Relaxed point defects in CuAuAl2O4 (R-3m)

Each is one defect in a periodic cell, named by the atoms that it adds and removes. Nearby atoms may have rearranged, and its site needn't be the most stable one. Unless it was free, the lattice is the bulk crystal's, which may come from another functional.

Al in place of one Cu atom (Al25Au12Cu11O48, charge +2), relaxed in r2SCAN:
96
Lattice="8.6253 4.9798 0 0 9.9596 0 0 3.3199 11.7654" pbc="T T T"
Cu 2.873 4.984 -0.001
Al 8.62 4.991 -0.001
Cu 1.415 7.502 0
Cu 7.207 12.476 0.001
O 1.436 2.479 1.844
O 0.001 4.975 1.848
O 2.877 4.981 1.849
O 5.762 4.983 1.845
O 1.428 7.476 1.845
O 4.31 7.47 1.848
O 7.191 7.456 1.842
O 0.002 9.959 1.761
O 2.865 9.962 1.845
O 5.751 9.958 1.849
O 7.198 12.455 1.848
O 4.318 12.45 1.85
Al 0.002 3.316 2.818
Al 2.884 3.322 2.819
Al 1.438 5.798 2.82
Al 4.306 5.813 2.82
Al 7.167 5.82 2.842
Al 0 8.274 2.844
Al 2.873 8.3 2.82
Al 5.742 8.303 2.819
Al 1.459 10.8 2.84
Al 4.32 10.793 2.82
Al 7.188 10.778 2.82
Al 5.752 13.279 2.82
O 0 1.637 3.736
O 1.418 9.139 3.739
O 7.206 14.118 3.739
O 1.44 4.137 3.753
O 4.321 4.156 3.755
O 0 6.627 3.76
O 2.865 6.644 3.754
O 5.742 6.644 3.759
O 4.304 9.134 3.754
O 7.187 9.115 3.753
O 2.882 11.623 3.759
O 5.76 11.621 3.755
Au -0.001 1.664 5.882
Au 1.43 4.142 5.882
Au 0 6.637 5.882
Au 2.868 6.641 5.88
Au 5.745 6.642 5.882
Au 1.435 9.133 5.88
Au 4.312 9.129 5.881
Au 7.196 9.122 5.883
Au 2.884 11.619 5.881
Au 5.754 11.622 5.882
Au 4.314 14.107 5.881
Au 7.191 14.113 5.881
O 1.421 4.138 8.024
O 2.865 6.637 8.007
O 5.742 6.635 8.005
O 0 6.651 8.003
O 1.438 9.142 8.011
O 4.322 9.123 8.009
O 7.206 9.119 8.024
O 0.001 11.641 8.026
O 2.884 11.613 8.005
O 5.762 11.614 8.009
O 4.304 14.102 8.009
O 7.186 14.121 8.011
Al 0.001 5.003 8.917
Al 2.873 4.979 8.942
Al 1.437 7.479 8.943
Al 4.304 7.464 8.943
Al 7.167 7.457 8.92
Al 2.883 9.954 8.944
Al 5.752 9.958 8.943
Al 1.459 12.437 8.92
Al 4.321 12.444 8.943
Al 7.188 12.459 8.943
Al 5.741 14.935 8.945
Al 8.624 14.942 8.946
O 1.427 5.802 9.915
O 4.308 5.807 9.912
O -0.001 8.303 9.915
O 2.874 8.299 9.914
O 5.761 8.295 9.916
O 1.435 10.802 9.921
O 4.315 10.787 9.914
O 7.198 10.78 9.918
O 2.863 13.274 9.916
O 5.75 13.277 9.914
O 7.189 15.78 9.919
O 8.624 8.301 10.002
Cu 1.419 5.782 11.762
Cu 4.312 5.809 11.764
Cu 0.001 8.299 11.764
Cu 5.784 8.3 11.764
Cu 4.313 10.788 11.764
Cu 7.209 10.754 11.763
Cu 2.842 13.277 11.763
Cu 5.752 13.272 11.764

Al in place of one Au atom (Al25Au11Cu12O48, charge +2), loosely relaxed in r2SCAN:
96
Lattice="8.6253 4.9798 0 0 9.9596 0 0 3.3199 11.7654" pbc="T T T"
Cu 2.866 4.976 -0.001
Cu 1.416 7.456 0.018
Cu 7.211 12.432 0.018
O 1.434 2.501 1.864
O 0.002 5.01 1.901
O 2.872 4.977 1.879
O 5.76 4.968 1.877
O 1.411 7.454 1.91
O 4.305 7.46 1.871
O 7.188 7.475 1.86
O 2.865 9.955 1.868
O 5.753 9.96 1.871
O 4.322 12.444 1.872
O 7.216 12.434 1.913
O 8.623 14.935 1.877
Al 2.88 3.316 2.816
Al 1.44 5.809 2.845
Al 4.316 5.803 2.82
Al 7.19 5.814 2.817
Al 2.874 8.298 2.824
Al 5.746 8.298 2.814
Al 8.621 8.301 2.814
Al 1.435 10.793 2.815
Al 4.309 10.782 2.817
Al 7.185 10.784 2.843
Al 5.752 13.274 2.826
Al 0.002 8.301 2.85
O 4.312 4.145 3.792
O 1.431 4.155 3.796
O 2.871 6.636 3.795
O 5.752 6.636 3.784
O 8.624 6.643 3.785
O 1.435 9.127 3.796
O 4.311 9.126 3.78
O 7.188 9.13 3.789
O 2.871 11.621 3.784
O 5.753 11.614 3.793
O 7.193 14.101 3.805
O 8.624 11.616 3.983
Au 0.002 1.66 5.879
Au 4.314 4.15 5.88
Au 1.394 4.225 5.876
Al 0 6.638 5.881
Au 2.814 6.639 5.88
Au 5.754 6.618 5.879
Au 1.408 9.073 5.882
Au 4.312 9.13 5.879
Au 7.219 9.178 5.878
Au 2.87 11.635 5.879
Au 5.812 11.625 5.88
Au 7.228 14.025 5.882
O 0 6.642 7.778
O 1.433 4.157 7.952
O 2.873 6.643 7.964
O 5.755 6.637 7.975
O 1.437 9.128 7.97
O 4.316 9.131 7.978
O 7.191 9.131 7.963
O 0.002 11.614 7.973
O 2.873 11.622 7.974
O 5.755 11.621 7.962
O 4.312 14.113 7.968
O 7.195 14.103 7.958
Al -0.001 4.975 8.909
Al 2.872 4.984 8.933
Al 1.442 7.473 8.915
Al 4.316 7.475 8.94
Al 7.192 7.465 8.942
Al 0.003 9.957 8.944
Al 2.88 9.96 8.944
Al 5.752 9.96 8.934
Al 1.436 12.445 8.94
Al 4.311 12.454 8.936
Al 7.185 12.451 8.912
Al 5.749 14.94 8.941
O 1.409 5.824 9.848
O 7.215 10.805 9.847
O 0.003 3.322 9.881
O 4.305 5.813 9.883
O 2.873 8.297 9.887
O 5.76 8.302 9.887
O 1.438 10.782 9.897
O 4.321 10.797 9.885
O 8.624 13.247 9.857
O 2.866 13.289 9.88
O 5.752 13.28 9.879
O 7.191 15.758 9.895
Cu 1.415 5.826 11.742
Cu 7.209 10.8 11.739
Cu 0 3.318 11.761
Cu 4.313 5.808 11.76
Cu 0.001 8.298 11.761
Cu 5.763 8.294 11.764
Cu 4.313 10.787 11.76
Cu 2.862 13.282 11.757
Cu 5.76 13.279 11.757

Al in place of one Au atom (Al25Au11Cu12O48, charge +1, atomic moments summing to 0.8 μB), loosely relaxed in r2SCAN:
96
Lattice="8.6253 4.9798 0 0 9.9596 0 0 3.3199 11.7654" pbc="T T T"
Cu 1.424 7.463 0.009
Cu 7.201 12.44 0.009
O 1.437 2.49 1.86
O 0 4.997 1.88
O 2.873 4.979 1.868
O 5.752 4.975 1.867
O 1.421 7.459 1.887
O 4.311 7.466 1.867
O 7.188 7.469 1.859
O 0 9.954 1.868
O 2.874 9.957 1.867
O 5.754 9.959 1.868
O 4.315 12.446 1.867
O 7.205 12.438 1.887
Al 2.875 3.318 2.815
Al 1.432 5.81 2.836
Al 4.312 5.805 2.817
Al 7.189 5.808 2.816
Al 0.001 8.292 2.839
Al 2.875 8.298 2.82
Al 5.75 8.298 2.816
Al 8.624 8.298 2.813
Al 1.436 10.788 2.816
Al 4.313 10.785 2.818
Al 7.193 10.789 2.837
Al 5.751 13.276 2.819
O -0.001 1.659 3.775
O 1.434 4.149 3.771
O 4.312 4.147 3.779
O 2.873 6.636 3.775
O 5.751 6.636 3.78
O 1.437 9.127 3.777
O 4.312 9.127 3.775
O 7.188 9.127 3.774
O 2.872 11.619 3.78
O 5.751 11.617 3.776
O 7.188 14.105 3.774
O 8.624 11.616 3.904
Au 0 1.66 5.88
Au 1.388 4.227 5.877
Au 4.312 4.15 5.88
Al 0 6.639 5.879
Au 2.808 6.636 5.879
Au 5.752 6.636 5.879
Au 1.396 9.074 5.881
Au 4.314 9.131 5.88
Au 7.223 9.185 5.878
Au 2.875 11.622 5.879
Au 5.815 11.617 5.88
Au 7.242 14.033 5.881
O 0.001 6.641 7.855
O 1.438 4.153 7.983
O 2.875 6.64 7.982
O 5.753 6.638 7.979
O 1.437 9.131 7.985
O 4.313 9.131 7.983
O 7.189 9.13 7.982
O 0.001 11.618 7.984
O 2.875 11.621 7.979
O 5.753 11.621 7.983
O 4.314 14.111 7.98
O 7.192 14.108 7.986
Al 0.001 4.985 8.918
Al 2.874 4.981 8.939
Al 1.434 7.468 8.92
Al 4.312 7.472 8.939
Al 7.19 7.469 8.942
Al 0.001 9.959 8.945
Al 2.876 9.959 8.942
Al 5.751 9.96 8.938
Al 1.436 12.45 8.943
Al 7.193 12.448 8.922
Al 4.314 12.451 8.94
Al 5.751 14.938 8.943
O 0 3.323 9.89
O 1.421 5.82 9.871
O 4.311 5.811 9.889
O 0.001 8.28 9.877
O 2.872 8.298 9.89
O 5.752 8.3 9.89
O 1.438 10.788 9.898
O 4.314 10.791 9.89
O 7.205 10.798 9.87
O 2.874 13.282 9.89
O 5.752 13.278 9.89
O 7.189 15.767 9.898
Cu 1.425 5.816 11.749
Cu 7.201 10.793 11.748
Cu 0 3.318 11.761
Cu 4.313 5.808 11.76
Cu 0 8.298 11.76
Cu 2.87 8.296 11.76
Cu 5.752 8.296 11.761
Cu 4.313 10.788 11.76
Cu 2.874 13.279 11.761
Cu 5.756 13.279 11.762

Au in place of one O atom (Al24Au13Cu12O47, charge +1), loosely relaxed in r2SCAN:
96
Lattice="8.6253 4.9798 0 0 9.9596 0 0 3.3199 11.7654" pbc="T T T"
Cu 1.502 2.894 0.034
Cu 2.884 5.039 0.027
Cu 5.695 4.976 0.029
Cu 4.318 7.437 0.025
Cu 7.195 7.432 0.015
Cu 1.409 7.483 0.014
Cu 3.201 9.821 0.028
Cu 5.785 9.933 0.03
Cu 8.597 9.983 0.022
Cu 4.302 12.447 0.025
Cu 7.161 12.391 0.029
Au 8.29 14.728 0.908
O 1.427 2.522 1.874
O 2.836 4.964 1.891
O 5.642 4.962 1.903
O 1.405 7.4 1.885
O 4.267 7.445 1.889
O 7.112 7.471 1.883
O 2.897 9.93 1.875
O 5.713 9.93 1.895
O 8.581 9.932 1.883
O 4.279 12.428 1.888
O 7.118 12.361 1.902
Al 1.4 5.763 2.843
Al 2.83 8.275 2.828
Al 5.689 8.287 2.85
Al 8.583 8.271 2.817
Al 1.467 10.804 2.792
Al 5.7 13.247 2.842
Al 2.849 3.308 2.854
Al 4.241 5.795 2.864
Al 7.054 5.831 2.89
Al 7.138 10.733 2.86
Al 4.29 10.769 2.859
Al 8.581 13.149 2.898
O 8.59 6.555 3.674
O 1.348 9.138 3.682
O 7.177 14.101 3.728
O 1.393 4.117 3.788
O 4.272 4.128 3.804
O 2.818 6.626 3.799
O 5.674 6.634 3.816
O 4.262 9.106 3.802
O 7.152 9.084 3.792
O 8.584 11.55 3.812
O 2.849 11.604 3.78
O 5.713 11.592 3.807
Au 8.614 16.573 5.843
Au 1.425 4.143 5.884
Au 2.864 6.641 5.907
Au 5.73 6.633 5.931
Au 1.414 9.127 5.866
Au 4.299 9.12 5.914
Au 7.174 9.106 5.891
Au 2.872 11.611 5.894
Au 5.739 11.612 5.916
Au 8.611 11.612 5.916
Au 4.306 14.105 5.91
Au 7.181 14.095 5.894
O 1.481 4.175 7.986
O 5.765 6.644 8.032
O 0.015 6.655 8.014
O 2.896 6.661 8.015
O 1.452 9.137 8.016
O 4.322 9.137 8.025
O 7.173 9.138 7.983
O 0.001 11.602 7.977
O 2.895 11.625 8.008
O 5.765 11.624 8.024
O 4.343 14.114 8.018
O 7.199 14.109 8.028
Al 2.917 5.001 8.926
Al 1.455 7.495 8.947
Al 8.617 9.965 8.884
Al 1.438 12.437 8.886
Al 4.332 7.483 8.973
Al 7.207 7.476 8.958
Al 0.012 9.966 8.954
Al 2.883 9.969 8.964
Al 5.76 9.964 8.966
Al 4.338 12.451 8.951
Al 7.201 12.455 8.972
Al 5.773 14.945 8.974
O 0.023 3.331 9.811
O 1.464 5.83 9.911
O 4.326 5.816 9.927
O 0.015 8.305 9.927
O 2.889 8.314 9.93
O 5.768 8.309 9.93
O 1.444 10.809 9.911
O 4.323 10.796 9.927
O 7.211 10.783 9.912
O 2.901 13.288 9.91
O 5.767 13.28 9.935
O 7.207 15.777 9.931
Cu 1.184 4.061 11.186

Au in place of one O atom (Al24Au13Cu12O47, charge -1), loosely relaxed in r2SCAN:
96
Lattice="8.6253 4.9798 0 0 9.9596 0 0 3.3199 11.7654" pbc="T T T"
Cu 0.001 5.006 0.007
Cu 1.526 2.433 0.075
Cu 7.103 7.415 0.074
O 1.499 7.5 1.727
O 7.131 12.478 1.725
O 2.913 4.955 1.815
O 5.733 4.999 1.826
O 4.338 7.475 1.832
O 5.713 9.932 1.818
O 8.623 9.891 1.807
O 0.003 10.016 1.813
O 2.89 9.977 1.831
O 4.287 12.455 1.828
O 1.438 2.473 1.895
O 7.187 7.454 1.895
Al 1.49 5.788 2.641
Al 0 8.352 2.595
Al 7.133 10.768 2.642
Al -0.001 3.314 2.841
Al 2.883 3.309 2.818
Al 4.326 5.811 2.796
Al 7.177 5.815 2.815
Al 2.884 8.303 2.78
Al 5.741 8.288 2.822
Al 1.449 10.795 2.818
Al 4.299 10.791 2.797
Al 5.741 13.284 2.774
O 1.463 4.13 3.711
O 4.315 4.15 3.74
O 2.909 6.642 3.682
O 4.31 9.129 3.741
O 7.16 9.106 3.72
O 1.459 9.153 3.68
O 5.713 11.625 3.678
O 7.166 14.131 3.668
O -0.001 1.645 3.767
O 5.74 6.629 3.757
O 2.884 11.614 3.757
Au -0.001 6.676 4.235
Au 1.415 9.087 5.845
Au 7.229 14.047 5.839
Au 0.001 1.654 5.862
Au 4.314 4.147 5.856
Au 1.406 4.196 5.87
Au 2.83 6.634 5.859
Au 5.748 6.629 5.85
Au 4.31 9.127 5.854
Au 7.199 9.153 5.877
Au 2.877 11.623 5.851
Au 5.789 11.615 5.856
Au 8.607 11.576 6.589
O 5.743 6.643 7.941
O 2.883 11.625 7.942
O 2.852 6.639 8.044
O 1.436 9.103 8.018
O 4.309 9.125 7.966
O 0 11.636 7.954
O 5.772 11.62 8.049
O 4.317 14.104 7.969
O 7.191 14.083 8.028
O 1.425 4.17 8.056
O 7.2 9.148 8.051
O 0.002 6.63 8.587
Al 2.89 4.97 8.95
Al 4.313 7.458 8.905
Al 7.174 7.475 8.898
Al 2.87 9.964 8.891
Al 5.734 9.951 8.948
Al 4.313 12.437 8.91
Al 1.45 12.456 8.899
Al 5.756 14.943 8.894
Al 8.624 14.956 8.906
Al 0.001 4.933 9.136
Al 1.477 7.491 9.109
Al 7.149 12.472 9.112
O 1.449 10.82 9.825
O 7.175 15.803 9.827
O 4.351 5.801 9.868
O 8.624 8.24 9.909
O 2.916 8.326 9.903
O 5.724 8.269 9.869
O 4.273 10.779 9.87
O 2.9 13.247 9.872
O 5.708 13.306 9.908
O 1.569 5.735 10.036
O 0.002 8.459 9.987
O 7.058 10.714 10.035
Cu 4.322 5.81 11.732
Cu 2.954 8.305 11.741
Cu 5.728 8.288 11.732
Cu 1.515 10.839 11.662
Cu 4.299 10.788 11.735
Cu 0.001 13.27 11.743
Cu 2.897 13.265 11.735
Cu 5.668 13.286 11.745
Cu 7.111 15.826 11.663
